Relaxed point defects in Al3In2Cu5O10 (P-1)

Each is one defect in a periodic cell, named by the atoms that it adds and removes. Nearby atoms may have rearranged, and its site needn't be the most stable one. Unless it was free, the lattice is the bulk crystal's, which may come from another functional.

Cu in place of one In atom (Al15Cu26In9O50, charge -2), loosely relaxed in r2SCAN:
100
Lattice="7.0551 -6.0314 -5.6955 7.923 7.5427 0.0001 3.4955 -9.0542 5.6963" pbc="T T T"
O 8.673 -6.013 -4.677
O 6.345 -4.521 -4.696
O 8.705 -2.824 -4.696
O 11.329 -1.703 -4.69
O 14.327 0.01 -4.695
Cu 11.631 -7.558 -2.863
Cu 6.302 -4.432 -2.854
Cu 11.575 -4.415 -2.862
Cu 8.81 -3.003 -2.854
Cu 11.322 -1.583 -2.865
Cu 8.983 -0.012 -2.861
Cu 14.284 -0.02 -2.879
Cu 11.459 4.499 -2.855
Cu 8.668 -9.154 -2.845
Cu 8.632 -6.019 -2.835
Cu 14.085 -3.014 -2.846
Cu 6.043 -1.603 -2.844
Cu 11.251 1.545 -2.838
O 8.885 -11.919 -0.99
O 11.522 -10.756 -1.005
O 8.633 -9.07 -0.993
O 13.852 -9.046 -1.016
O 6.322 -7.551 -1.023
O 11.581 -7.538 -1.019
O 8.637 -6.037 -0.986
O 13.902 -6.034 -0.997
O 6.268 -4.342 -1.001
O 11.536 -4.34 -1.006
O 3.632 -3.193 -0.999
O 8.897 -3.194 -1.002
O 14.177 -3.206 -0.999
O 6.009 -1.508 -0.994
O 11.281 -1.503 -1.002
O 3.686 -0.006 -1.022
O 8.96 0 -1.013
O 5.993 1.505 -0.993
O 11.279 1.51 -0.982
O 8.927 3.203 -1
Al 10.553 -12.098 0.003
Al 7.915 -10.586 -0.004
Al 13.263 -10.501 -0.004
In 10.564 -9.127 -0.006
Cu 15.837 -9.097 -0.004
Al 7.918 -7.557 -0.006
Al 13.232 -7.586 -0.008
In 15.837 -6.085 -0.007
In 5.278 -5.974 -0.019
In 10.565 -5.978 0.002
Al 13.208 -4.56 0.004
Al 7.922 -4.54 0.005
Al 5.28 -2.998 -0.005
Al 10.559 -3.004 -0.012
In 2.631 -1.567 0.018
In 7.919 -1.563 0.022
In 13.197 -1.577 -0.003
Al 5.279 0.023 -0.002
Al 10.557 0.004 0
In 2.648 1.591 -0.005
In 7.909 1.599 -0.029
Al 10.555 3.01 0.006
Al 5.284 3.11 0
Al 7.854 4.588 -0.01
Al 7.896 7.506 0.005
O 9.563 -10.744 1.001
O 7.193 -9.065 0.985
O 12.451 -9.052 0.997
O 9.503 -7.552 1.014
O 14.754 -7.543 1.041
O 7.193 -6.038 0.988
O 12.462 -6.023 0.99
O 14.864 -4.371 0.991
O 4.304 -4.346 0.998
O 9.573 -4.342 0.998
O 6.937 -3.199 1
O 12.216 -3.2 0.992
O 4.569 -1.505 0.984
O 9.847 -1.511 0.982
O 6.88 0.014 1.014
O 12.159 0.001 1.016
O 4.563 1.513 0.987
O 9.833 1.505 0.996
O 6.946 3.2 1.01
O 9.594 4.336 1.003
Cu 7.198 -9.079 2.831
Cu 7.161 -5.933 2.838
Cu 12.448 -5.935 2.843
Cu 4.393 -4.532 2.849
Cu 12.183 -3.112 2.846
Cu 9.867 -1.519 2.838
Cu 4.202 -7.539 2.868
Cu 9.487 -7.522 2.862
Cu 9.677 -4.53 2.858
Cu 6.883 -3.11 2.861
Cu 6.854 0.021 2.859
Cu 9.792 1.571 2.851
O 4.229 -7.546 4.711
O 7.122 -5.854 4.681
O 9.8 -4.749 4.673
O 12.171 -3.023 4.689
O 9.86 -1.527 4.656

Al in place of one Cu atom (Al16Cu24In10O50, charge +2), loosely relaxed in r2SCAN:
100
Lattice="7.0551 -6.0314 -5.6955 7.923 7.5427 0.0001 3.4955 -9.0542 5.6963" pbc="T T T"
O 6.327 -4.53 -4.676
O 8.719 -2.861 -4.681
O 11.359 -1.687 -4.695
O 14.27 0.022 -4.687
O 8.647 -6.012 -4.495
Cu 11.669 -7.577 -2.861
Cu 11.603 -4.413 -2.859
Cu 8.81 -3.046 -2.85
Cu 8.995 -0.006 -2.869
Cu 14.247 -0.031 -2.863
Cu 8.677 -9.191 -2.838
Al 8.168 -5.785 -2.826
Cu 6.205 -4.36 -2.85
Cu 3.537 -3.024 -2.847
Cu 14.091 -3.029 -2.847
Cu 6.022 -1.577 -2.846
Cu 11.342 -1.593 -2.847
Cu 11.287 1.531 -2.832
O 8.641 -6.027 -1.16
O 8.917 -11.898 -0.999
O 11.547 -10.76 -0.991
O 8.638 -9.061 -0.999
O 13.916 -9.048 -0.999
O 11.601 -7.552 -1.024
O 6.328 -7.541 -1.038
O 13.903 -6.035 -0.996
O 6.269 -4.355 -1.015
O 11.542 -4.341 -1.01
O 3.632 -3.199 -1.001
O 8.888 -3.211 -1.019
O 14.184 -3.2 -0.999
O 6 -1.511 -1.002
O 11.294 -1.513 -1.002
O 3.662 -0.015 -1.004
O 8.973 -0.006 -1.031
O 5.995 1.512 -1.005
O 11.3 1.504 -0.99
O 8.922 3.21 -1.002
O 8.678 6.065 -0.956
Al 10.559 -12.077 0.002
Al 7.915 -10.558 -0.001
Al 13.206 -10.541 -0.011
In 10.564 -9.117 0.006
In 15.827 -9.114 -0.01
Al 7.913 -7.579 0.003
Al 13.198 -7.545 0.004
In 5.277 -5.978 0.031
In 10.583 -5.975 -0.021
In 15.82 -5.978 -0.047
Al 7.915 -4.506 0.04
Al 13.2 -4.545 0.012
Al 5.272 -2.99 0.005
Al 10.57 -3.006 -0.009
In 2.655 -1.581 0.043
In 7.918 -1.554 0.011
In 13.196 -1.587 0.025
Al 5.286 0.009 -0.001
Al 10.566 -0.003 -0.005
In 2.667 1.586 -0.038
In 7.928 1.574 -0.024
Al 5.294 3.01 -0.004
Al 10.571 2.997 0.002
Al 7.934 4.532 -0.006
O 7.242 -6.032 0.944
O 9.573 -10.745 1.008
O 7.198 -9.052 0.994
O 12.483 -9.061 0.99
O 9.505 -7.513 0.981
O 14.804 -7.54 1.021
O 12.481 -6.037 1
O 9.57 -4.368 0.974
O 14.868 -4.353 1.003
O 4.308 -4.339 1.008
O 6.928 -3.195 0.995
O 12.211 -3.213 1.014
O 4.57 -1.499 0.996
O 9.844 -1.525 0.973
O 6.878 0.016 1.015
O 12.163 -0.01 1.034
O 4.556 1.516 0.991
O 9.846 1.507 0.99
O 6.948 3.205 1.004
O 9.58 4.348 1.014
Cu 7.176 -9.071 2.84
Cu 9.48 -7.503 2.841
Cu 7.195 -5.931 2.817
Cu 12.442 -5.934 2.845
Cu 9.679 -4.531 2.837
Cu 9.847 -1.546 2.816
Cu 9.813 1.584 2.841
Cu 4.218 -7.561 2.883
Cu 4.402 -4.537 2.855
Cu 6.901 -3.111 2.85
Cu 12.198 -3.096 2.871
Cu 6.86 0.023 2.858
O 4.229 -7.578 4.745
O 7.137 -5.842 4.675
O 9.783 -4.694 4.692
O 9.828 -1.518 4.664
Al 11.401 -1.516 5.667

In in place of one Cu atom (Al15Cu24In11O50, charge +2), loosely relaxed in r2SCAN:
100
Lattice="7.0551 -6.0314 -5.6955 7.923 7.5427 0.0001 3.4955 -9.0542 5.6963" pbc="T T T"
Al 7.053 -6.02 -5.69
O 11.377 -1.662 -4.769
O 8.633 -6.042 -4.66
O 6.323 -4.526 -4.693
O 8.721 -2.825 -4.687
O 14.203 -0.003 -4.705
Cu 11.61 -7.579 -2.867
Cu 6.283 -4.433 -2.854
In 11.923 -1.21 -2.855
Cu 8.959 -0.015 -2.87
Cu 14.273 -0.003 -2.86
Cu 11.27 1.494 -2.85
Cu 8.694 -9.143 -2.842
Cu 8.606 -6.037 -2.829
Cu 11.593 -4.456 -2.849
Cu 8.767 -3.031 -2.85
Cu 14.072 -3.004 -2.825
Cu 6.036 -1.603 -2.845
O 8.881 -11.887 -1.004
O 11.518 -10.743 -1.006
O 8.627 -9.053 -1.002
O 13.874 -9.054 -1.028
O 6.284 -7.587 -1.012
O 11.593 -7.553 -1.025
O 8.615 -6.051 -0.998
O 13.918 -6.042 -0.985
O 6.25 -4.36 -1.013
O 11.544 -4.344 -1.01
O 3.604 -3.208 -1.01
O 8.902 -3.207 -1.014
O 14.144 -3.163 -0.984
O 5.993 -1.515 -0.999
O 3.679 0 -1
O 8.975 -0.022 -1.034
O 6.002 1.49 -0.991
O 11.276 1.477 -1.011
O 8.903 3.186 -1
O 8.621 6.027 -0.974
O 11.316 -1.51 -0.932
In 15.835 -9.094 -0.228
Al 10.547 -12.079 0.009
Al 13.161 -10.55 -0.031
Al 7.919 -10.548 -0.011
In 10.546 -9.117 0.011
Al 7.92 -7.548 0.002
Al 13.184 -7.548 -0.002
In 5.275 -5.973 -0.001
In 10.553 -5.985 -0.021
In 15.83 -5.967 0.014
Al 7.906 -4.552 -0.002
Al 13.19 -4.55 0.006
Al 5.267 -3.01 -0.015
Al 10.539 -3.036 0.004
In 2.632 -1.573 0.007
In 7.906 -1.583 -0.002
Al 5.278 -0.014 0.008
Al 10.54 0.008 0.041
In 2.638 1.564 0.013
In 7.918 1.555 -0.018
Al 5.286 2.974 -0.038
Al 10.551 3.005 0.005
Al 7.922 4.531 0.004
In 13.223 -1.582 0.226
O 9.566 -10.747 1.002
O 7.244 -9.052 1.017
O 12.486 -9.06 0.991
O 14.81 -7.594 1.006
O 9.516 -7.541 1.019
O 7.185 -6.054 0.991
O 12.476 -6.05 0.998
O 4.277 -4.352 0.992
O 9.562 -4.368 0.988
O 14.839 -4.334 1
O 6.922 -3.214 0.982
O 12.184 -3.239 1.027
O 4.554 -1.518 0.989
O 9.839 -1.519 0.971
O 6.879 -0.002 1.026
O 4.563 1.523 1.006
O 9.828 1.514 0.993
O 6.926 3.195 1.026
O 9.559 4.344 1.01
O 12.137 0.03 1.056
Cu 7.138 -5.961 2.841
Cu 12.42 -5.948 2.843
Cu 9.69 -4.586 2.823
Cu 4.372 -4.535 2.841
Cu 14.932 -4.513 2.846
Cu 6.853 -3.115 2.821
Cu 9.869 -1.496 2.807
Cu 9.792 1.597 2.844
Cu 7.238 -9.063 2.86
Cu 4.208 -7.48 2.896
Cu 9.501 -7.531 2.861
Cu 12.143 -3.15 2.877
Cu 6.867 -0.004 2.868
O 9.847 -1.467 4.645
O 4.217 -7.538 4.731
O 7.118 -5.858 4.694
O 9.786 -4.753 4.673
